Relaxed structures: Pm-3m ScPt(110) on P21/m MoTe2(001)

6 cells of ScPt(110) on 4 of MoTe2(001), with [001] along [100]; the film is strained by +0.5% and −3.6% in the plane and +2.0% along its normal. The learned potential PET-MAD placed the film on the substrate, for up to three pairs of terminations. DFT then relaxed up to 6 Å on each side of the interface, with the rest of the substrate held and the rest of the film rigid, and the same atoms of each slab alone.

The interface (16 Mo, 30 Pt, 30 Sc and 32 Te atoms), relaxed in r2SCAN+rVV10:
108
Lattice="0 6.3308 0 -13.989 0 0 0 0 35.84" pbc="T T F"
Te -11.366 3.628 6.543
Te -7.869 3.628 6.543
Te -4.371 3.628 6.543
Te -0.874 3.628 6.543
Te -13.115 0.441 7.116
Te -9.618 0.441 7.116
Te -6.12 0.441 7.116
Te -2.623 0.441 7.116
Mo -13.114 4.297 8.492
Mo -9.616 4.297 8.492
Mo -6.119 4.297 8.492
Mo -2.622 4.297 8.492
Mo -11.368 2.01 8.695
Mo -7.871 2.01 8.695
Mo -4.374 2.01 8.695
Mo -0.877 2.01 8.695
Te -11.373 5.863 10.042
Te -7.876 5.863 10.042
Te -4.378 5.863 10.042
Te -0.881 5.863 10.042
Te -13.115 2.672 10.645
Te -9.618 2.672 10.645
Te -6.12 2.672 10.645
Te -2.623 2.672 10.645
Te -13.129 5.402 13.737
Te -9.623 5.354 13.686
Te -6.124 5.355 13.68
Te -2.619 5.398 13.736
Te -11.394 2.271 14.17
Te -4.356 2.268 14.166
Te -7.872 2.141 14.316
Te -0.88 2.19 14.347
Mo -7.867 4.655 15.634
Mo -4.397 4.711 15.649
Mo -11.355 4.714 15.652
Mo -0.879 4.7 15.692
Mo -12.968 0.727 15.834
Mo -9.847 0.71 15.753
Mo -5.899 0.708 15.752
Mo -2.78 0.727 15.83
Te -9.657 3.136 17.221
Te -6.087 3.134 17.216
Te -13.087 3.175 17.242
Te -2.665 3.171 17.246
Te -7.872 0.166 17.508
Te -0.882 0.084 17.686
Te -11.309 6.284 17.83
Te -4.435 6.282 17.829
Sc -7.909 4.499 19.837
Sc -12.658 1.409 19.966
Sc -3.159 1.406 19.998
Sc -12.565 4.462 19.995
Sc -3.237 4.46 19.996
Sc -7.907 1.335 20.13
Pt -10.185 2.921 20.306
Pt -5.627 2.924 20.299
Pt -10.237 6.068 20.385
Pt -5.575 6.063 20.381
Pt -0.907 6.053 20.356
Pt -0.914 2.946 20.451
Pt -7.902 6.028 22.286
Pt -12.582 6.105 22.303
Pt -3.218 6.099 22.308
Pt -12.535 2.92 22.377
Pt -7.902 2.94 22.412
Pt -3.27 2.924 22.396
Sc -10.236 1.335 22.523
Sc -5.578 1.334 22.52
Sc -10.234 4.493 22.515
Sc -5.58 4.492 22.513
Sc -0.91 1.337 22.552
Sc -0.908 4.508 22.566
Sc -12.592 1.336 24.856
Sc -7.929 1.336 24.856
Sc -3.267 1.336 24.856
Pt -10.261 2.918 24.856
Pt -5.598 2.918 24.856
Pt -0.935 2.918 24.856
Sc -12.592 4.501 24.856
Sc -7.929 4.501 24.856
Sc -3.267 4.501 24.856
Pt -10.261 6.084 24.856
Pt -5.598 6.084 24.856
Pt -0.935 6.084 24.856
Sc -10.265 1.335 27.181
Sc -5.602 1.335 27.181
Sc -0.939 1.335 27.181
Pt -12.598 2.919 27.244
Pt -7.935 2.919 27.244
Pt -3.272 2.919 27.244
Sc -10.265 4.5 27.181
Sc -5.602 4.5 27.181
Sc -0.939 4.5 27.181
Pt -12.598 6.084 27.244
Pt -7.935 6.084 27.244
Pt -3.272 6.084 27.244
Pt -10.272 2.919 29.327
Pt -5.609 2.919 29.327
Pt -0.946 2.919 29.327
Pt -10.272 6.084 29.327
Pt -5.609 6.084 29.327
Pt -0.946 6.084 29.327
Sc -12.598 1.338 29.571
Sc -7.935 1.338 29.571
Sc -3.272 1.338 29.571
Sc -12.598 4.503 29.571
Sc -7.935 4.503 29.571
Sc -3.272 4.503 29.571

The strained slab of Pm-3m ScPt(110) alone (30 Pt and 30 Sc atoms), relaxed in r2SCAN+rVV10:
60
Lattice="0 6.3308 0 -13.989 0 0 0 0 23.04" pbc="T T F"
Sc -12.56 1.345 6.789
Sc -7.896 1.346 6.79
Sc -3.231 1.345 6.789
Sc -12.558 4.51 6.789
Sc -7.895 4.511 6.79
Sc -3.234 4.511 6.79
Pt -10.228 2.927 7.029
Pt -5.565 2.927 7.029
Pt -0.902 2.928 7.029
Pt -10.228 6.094 7.029
Pt -5.565 6.094 7.03
Pt -0.903 6.092 7.029
Pt -12.558 2.928 9.121
Pt -7.896 2.928 9.121
Pt -3.232 2.927 9.117
Pt -12.558 6.093 9.119
Pt -7.894 6.093 9.121
Pt -3.232 6.093 9.124
Sc -10.229 1.345 9.191
Sc -5.566 1.345 9.191
Sc -0.903 1.344 9.191
Sc -10.229 4.51 9.191
Sc -5.566 4.51 9.191
Sc -0.903 4.51 9.192
Sc -12.576 1.345 11.523
Sc -7.913 1.345 11.523
Sc -3.25 1.345 11.523
Pt -10.244 2.927 11.523
Pt -5.581 2.927 11.523
Pt -0.918 2.927 11.523
Sc -12.576 4.51 11.523
Sc -7.913 4.51 11.523
Sc -3.25 4.51 11.523
Pt -10.244 6.093 11.523
Pt -5.581 6.093 11.523
Pt -0.918 6.093 11.523
Sc -10.248 1.344 13.848
Sc -5.585 1.344 13.848
Sc -0.922 1.344 13.848
Sc -10.248 4.509 13.848
Sc -5.585 4.509 13.848
Sc -0.922 4.509 13.848
Pt -12.581 2.928 13.911
Pt -7.918 2.928 13.911
Pt -3.255 2.928 13.911
Pt -12.581 6.093 13.911
Pt -7.918 6.093 13.911
Pt -3.255 6.093 13.911
Pt -10.255 2.928 15.993
Pt -5.592 2.928 15.993
Pt -0.929 2.928 15.993
Pt -10.255 6.093 15.993
Pt -5.592 6.093 15.993
Pt -0.929 6.093 15.993
Sc -12.581 1.347 16.238
Sc -7.918 1.347 16.238
Sc -3.255 1.347 16.238
Sc -12.581 4.512 16.238
Sc -7.918 4.512 16.238
Sc -3.255 4.512 16.238

The interface (16 Mo, 30 Pt, 30 Sc and 32 Te atoms), relaxed in r2SCAN+rVV10:
108
Lattice="0 6.3308 0 -13.989 0 0 0 0 35.84" pbc="T T F"
Te -13.11 5.041 6.545
Te -9.613 5.041 6.545
Te -6.115 5.041 6.545
Te -2.618 5.041 6.545
Te -11.364 1.897 7.115
Te -7.867 1.897 7.115
Te -4.369 1.897 7.115
Te -0.872 1.897 7.115
Mo -11.363 4.376 8.495
Mo -7.865 4.376 8.495
Mo -4.368 4.376 8.495
Mo -0.871 4.376 8.495
Mo -13.115 0.332 8.695
Mo -9.618 0.332 8.695
Mo -6.121 0.332 8.695
Mo -2.623 0.332 8.695
Te -13.114 2.803 10.044
Te -9.616 2.803 10.044
Te -6.119 2.803 10.044
Te -2.622 2.803 10.044
Te -11.366 5.999 10.644
Te -7.869 5.999 10.644
Te -4.372 5.999 10.644
Te -0.874 5.999 10.644
Te -4.364 3.324 13.733
Te -0.886 3.328 13.74
Te -11.369 3.37 13.682
Te -7.867 3.371 13.686
Te -13.137 0.127 14.166
Te -6.098 0.127 14.168
Te -2.624 0.207 14.347
Te -9.618 0.254 14.315
Mo -6.134 4.014 15.65
Mo -9.621 4.072 15.634
Mo -13.094 4.016 15.651
Mo -2.634 4.028 15.692
Mo -11.592 1.686 15.752
Mo -7.645 1.686 15.754
Mo -4.525 1.67 15.833
Mo -0.721 1.669 15.832
Te -11.402 5.592 17.217
Te -7.833 5.591 17.219
Te -4.408 5.553 17.241
Te -0.84 5.554 17.243
Te -9.619 2.23 17.508
Te -2.623 2.312 17.686
Te -13.054 2.445 17.829
Te -6.183 2.444 17.831
Sc -9.614 4.238 19.832
Sc -4.863 0.996 19.98
Sc -0.379 0.997 19.984
Sc -4.955 4.273 19.996
Sc -0.293 4.274 19.993
Sc -9.621 1.072 20.133
Pt -11.898 5.812 20.303
Pt -7.339 5.816 20.302
Pt -11.949 2.671 20.384
Pt -7.29 2.67 20.382
Pt -2.623 2.683 20.355
Pt -2.622 5.788 20.451
Pt -4.936 2.633 22.303
Pt -0.31 2.635 22.304
Pt -9.614 2.71 22.29
Pt -9.621 5.796 22.41
Pt -4.983 5.815 22.389
Pt -0.262 5.813 22.389
Sc -11.953 1.071 22.521
Sc -7.293 1.071 22.521
Sc -11.949 4.243 22.515
Sc -7.293 4.245 22.512
Sc -2.627 1.069 22.552
Sc -2.629 4.228 22.566
Sc -9.647 1.071 24.856
Sc -4.984 1.071 24.856
Sc -0.321 1.071 24.856
Pt -11.978 2.654 24.856
Pt -7.315 2.654 24.856
Pt -2.652 2.654 24.856
Sc -9.647 4.237 24.856
Sc -4.984 4.237 24.856
Sc -0.321 4.237 24.856
Pt -11.978 5.819 24.856
Pt -7.315 5.819 24.856
Pt -2.652 5.819 24.856
Sc -11.982 1.071 27.181
Sc -7.319 1.071 27.181
Sc -2.656 1.071 27.181
Pt -9.653 2.654 27.244
Pt -4.99 2.654 27.244
Pt -0.327 2.654 27.244
Sc -11.982 4.236 27.181
Sc -7.319 4.236 27.181
Sc -2.656 4.236 27.181
Pt -9.653 5.82 27.244
Pt -4.99 5.82 27.244
Pt -0.327 5.82 27.244
Pt -11.989 2.654 29.326
Pt -7.326 2.654 29.326
Pt -2.663 2.654 29.326
Pt -11.989 5.819 29.326
Pt -7.326 5.819 29.326
Pt -2.663 5.819 29.326
Sc -9.652 1.073 29.571
Sc -4.989 1.073 29.571
Sc -0.326 1.073 29.571
Sc -9.652 4.239 29.571
Sc -4.989 4.239 29.571
Sc -0.326 4.239 29.571
